Relaxed structures: R-3m NaInS2(10-11) on P-6m2 InSe(0001)

4 cells of NaInS2(10-11) on 7 of InSe(0001), with [01-1-1] along [1-100]; the film is strained by +1.9% and −4.9% in the plane and +1.4% along its normal. The learned potential PET-MAD placed the film on the substrate, for up to three pairs of terminations. DFT then relaxed up to 6 Å on each side of the interface, with the rest of the substrate held and the rest of the film rigid, and the same atoms of each slab alone.

The interface (80 In, 24 Na, 48 S and 56 Se atoms), relaxed in r2SCAN+rVV10:
208
Lattice="0 6.9732 0 -14.0909 -3.4866 0 0 0 67.2" pbc="T T F"
Se -14.086 -3.48 7.321
Se -12.073 0.007 7.321
Se -8.047 0.007 7.321
Se -4.021 0.007 7.321
Se -10.06 3.493 7.321
Se -6.034 3.493 7.321
Se -2.008 3.493 7.321
In -14.086 -1.156 8.592
In -10.06 -1.156 8.592
In -6.034 -1.156 8.592
In -12.073 2.331 8.592
In -8.047 2.331 8.592
In -4.021 2.331 8.592
In -2.008 5.817 8.592
In -10.065 -1.162 11.382
In -6.039 -1.162 11.382
In -12.078 2.324 11.382
In -8.052 2.324 11.382
In -4.026 2.324 11.382
In 0 2.324 11.382
In -2.013 5.811 11.382
Se -12.078 0 12.649
Se -8.052 0 12.649
Se -4.026 0 12.649
Se 0 0 12.649
Se -10.065 3.487 12.649
Se -6.039 3.487 12.649
Se -2.013 3.487 12.649
Se -12.078 -2.324 15.771
Se -10.065 1.162 15.771
Se -6.039 1.162 15.771
Se -2.013 1.162 15.771
Se -8.052 4.649 15.771
Se -4.026 4.649 15.771
Se 0 4.649 15.771
In -12.078 0 17.039
In -8.052 0 17.039
In -4.026 0 17.039
In 0 0 17.039
In -10.065 3.487 17.039
In -6.039 3.487 17.039
In -2.013 3.487 17.039
In -12.078 0 19.827
In -8.052 0 19.827
In -4.026 0 19.827
In 0 0 19.827
In -10.065 3.487 19.827
In -6.039 3.487 19.827
In -2.013 3.487 19.827
Se -12.078 -2.324 21.095
Se -10.065 1.162 21.095
Se -6.039 1.162 21.095
Se -2.013 1.162 21.095
Se -8.052 4.649 21.095
Se -4.026 4.649 21.095
Se 0 4.649 21.095
Se -12.078 0 24.217
Se -8.052 0 24.217
Se -4.026 0 24.217
Se 0 0 24.217
Se -10.065 3.487 24.217
Se -6.039 3.487 24.217
Se -2.013 3.487 24.217
In -10.065 -1.162 25.484
In -6.039 -1.162 25.484
In -12.078 2.324 25.484
In -8.052 2.324 25.484
In -4.026 2.324 25.484
In 0 2.324 25.484
In -2.013 5.811 25.484
In -10.065 -1.162 28.272
In -6.039 -1.162 28.272
In -12.078 2.324 28.272
In -8.052 2.324 28.272
In -4.026 2.324 28.272
In 0 2.324 28.272
In -2.013 5.811 28.272
Se -12.078 0 29.54
Se -8.052 0 29.54
Se -4.026 0 29.54
Se 0 0 29.54
Se -10.065 3.487 29.54
Se -6.039 3.487 29.54
Se -2.013 3.487 29.54
Se -12.078 -2.324 32.662
Se -10.065 1.162 32.662
Se -6.039 1.162 32.662
Se -2.013 1.162 32.662
Se -8.052 4.649 32.662
Se -4.026 4.649 32.662
Se 0 4.649 32.662
In -12.08 -0.004 33.915
In -8.045 -0.005 33.93
In -4.024 0.007 33.938
In -10.066 3.489 33.927
In -6.046 3.487 33.914
In -2.008 3.482 33.908
In 0.001 0.002 33.954
In -12.103 0.002 36.686
In -8.026 -0.009 36.714
In -4.026 0.078 36.736
In -6.108 3.437 36.691
In -10.064 3.506 36.721
In -1.949 3.455 36.674
In -0.019 6.951 36.778
Se -4.032 4.63 37.83
Se -10.063 1.144 37.916
Se -12.066 -2.308 38.017
Se -14.082 1.131 38.014
Se -6.05 1.169 38.016
Se -2.009 1.188 38.039
Se -8.062 4.651 38.024
Na -10.427 -0.758 40.43
Na -3.338 4.498 40.611
S -4.591 -0.068 41.035
S -11.665 1.665 41.021
S -8.16 0.7 41.065
S -1.109 5.975 41.069
In -9.567 2.465 42.129
In -13.108 3.346 42.148
In -2.511 0.75 42.156
In -6.078 1.577 42.155
S -10.879 -2.31 42.731
S -0.312 2.01 42.792
S -3.842 2.919 42.783
S -7.362 3.728 42.78
Na -8.555 -0.806 43.507
Na -12.131 0.098 43.47
Na -1.49 4.439 43.535
Na -5.1 5.326 43.495
S -2.771 -0.173 44.536
S -6.274 0.684 44.542
S -9.82 1.573 44.526
S -13.313 2.439 44.535
In -0.574 1.054 45.276
In -4.096 1.92 45.312
In -7.621 2.794 45.272
In -11.138 3.667 45.303
S -8.976 -2.155 46.123
S -12.499 -1.283 46.123
S -1.93 3.075 46.123
S -5.453 3.947 46.123
Na -6.675 -0.654 46.927
Na -10.198 0.218 46.927
Na -13.721 1.09 46.927
Na -3.152 5.448 46.927
S -0.852 -0.024 47.732
S -4.375 0.848 47.732
S -7.898 1.719 47.732
S -11.42 2.591 47.732
In -12.769 -2.348 48.575
In -2.2 2.01 48.575
In -5.723 2.882 48.575
In -9.246 3.754 48.575
S -10.593 -1.184 49.42
S -0.025 3.174 49.42
S -3.548 4.046 49.42
S -7.07 4.917 49.42
Na -4.77 -0.555 50.224
Na -8.292 0.317 50.224
Na -11.815 1.188 50.224
Na -1.247 5.547 50.224
S -2.469 0.947 51.029
S -5.992 1.818 51.029
S -9.515 2.69 51.029
S -13.038 3.562 51.029
In -10.863 -2.249 51.872
In -0.295 2.109 51.872
In -3.818 2.981 51.872
In -7.34 3.853 51.872
S -8.688 -1.086 52.717
S -12.211 -0.214 52.717
S -1.642 4.144 52.717
S -5.165 5.016 52.717
Na -2.864 -0.456 53.521
Na -6.387 0.416 53.521
Na -9.91 1.287 53.521
Na -13.432 2.159 53.521
S -0.564 1.046 54.326
S -4.087 1.917 54.326
S -7.609 2.789 54.326
S -11.132 3.66 54.326
In -8.969 -2.167 55.146
In -1.924 3.062 55.146
In -12.487 -1.29 55.177
In -5.442 3.94 55.177
S -6.799 -0.929 55.91
S -10.284 -0.072 55.917
S -13.844 0.814 55.91
S -3.239 5.158 55.917
Na -4.518 0.566 56.916
Na -11.563 2.309 56.916
Na -7.968 1.402 56.966
Na -0.923 6.632 56.966
S -12.749 -2.223 57.666
S -2.178 2.065 57.701
S -5.703 3.007 57.666
S -9.223 3.809 57.701
In -10.554 -0.965 58.312
In -14.039 -0.065 58.306
In -3.509 4.264 58.312
In -6.993 5.165 58.306
S -4.905 -0.93 59.371
S -11.951 0.813 59.371
S -8.486 -0.212 59.491
S -1.44 5.018 59.491
Na -2.642 0.443 59.871
Na -9.687 2.187 59.871

The strained slab of R-3m NaInS2(10-11) alone (24 In, 24 Na and 48 S atoms), relaxed in r2SCAN+rVV10:
96
Lattice="0 6.9732 0 -14.0909 -3.4866 0 0 0 33.6" pbc="T T F"
Na -10.406 -0.688 7.092
Na -3.361 4.541 7.092
S -4.577 -0.043 7.559
S -11.624 1.702 7.559
S -8.148 0.7 7.654
S -1.102 5.93 7.652
In -2.503 0.723 8.717
In -6.063 1.572 8.722
In -9.549 2.466 8.718
In -13.109 3.316 8.722
S -10.879 -2.307 9.323
S -3.833 2.922 9.323
S -0.307 1.985 9.367
S -7.353 3.727 9.366
Na -8.542 -0.807 10.097
Na -12.132 0.095 10.05
Na -1.496 4.424 10.095
Na -5.087 5.324 10.05
S -2.772 -0.174 11.108
S -6.26 0.683 11.112
S -9.817 1.57 11.108
S -13.306 2.427 11.112
In -0.569 1.046 11.848
In -7.614 2.789 11.848
In -4.088 1.923 11.876
In -11.134 3.666 11.876
S -8.971 -2.159 12.699
S -12.494 -1.288 12.699
S -1.925 3.071 12.699
S -5.448 3.942 12.699
Na -6.67 -0.658 13.502
Na -10.193 0.213 13.502
Na -13.716 1.085 13.502
Na -3.147 5.443 13.502
S -0.847 -0.028 14.308
S -4.37 0.843 14.308
S -7.893 1.715 14.308
S -11.415 2.587 14.308
In -12.764 -2.352 15.151
In -2.195 2.006 15.151
In -5.718 2.878 15.151
In -9.241 3.749 15.151
S -10.588 -1.189 15.995
S -0.02 3.169 15.995
S -3.543 4.041 15.995
S -7.065 4.913 15.995
Na -4.765 -0.559 16.799
Na -8.287 0.312 16.799
Na -11.81 1.184 16.799
Na -1.242 5.542 16.799
S -2.464 0.942 17.604
S -5.987 1.814 17.604
S -9.51 2.685 17.604
S -13.033 3.557 17.604
In -10.858 -2.253 18.448
In -0.29 2.105 18.448
In -3.813 2.976 18.448
In -7.335 3.848 18.448
S -8.683 -1.09 19.292
S -12.206 -0.218 19.292
S -1.637 4.14 19.292
S -5.16 5.011 19.292
Na -2.859 -0.461 20.096
Na -6.382 0.411 20.096
Na -9.905 1.283 20.096
Na -13.427 2.154 20.096
S -0.559 1.041 20.901
S -4.082 1.913 20.901
S -7.604 2.784 20.901
S -11.127 3.656 20.901
In -8.964 -2.172 21.721
In -1.919 3.058 21.721
In -12.482 -1.295 21.752
In -5.437 3.935 21.752
S -6.794 -0.934 22.486
S -10.279 -0.076 22.493
S -13.839 0.81 22.486
S -3.234 5.153 22.493
Na -4.513 0.561 23.491
Na -7.963 1.398 23.541
Na -11.558 2.304 23.491
Na -0.918 6.627 23.541
S -12.744 -2.228 24.241
S -5.698 3.002 24.241
S -2.173 2.061 24.276
S -9.218 3.804 24.276
In -10.549 -0.97 24.888
In -14.034 -0.069 24.882
In -3.504 4.26 24.888
In -6.988 5.161 24.882
S -4.901 -0.935 25.947
S -11.946 0.809 25.947
S -8.481 -0.217 26.067
S -1.435 5.013 26.067
Na -2.637 0.439 26.447
Na -9.682 2.182 26.447
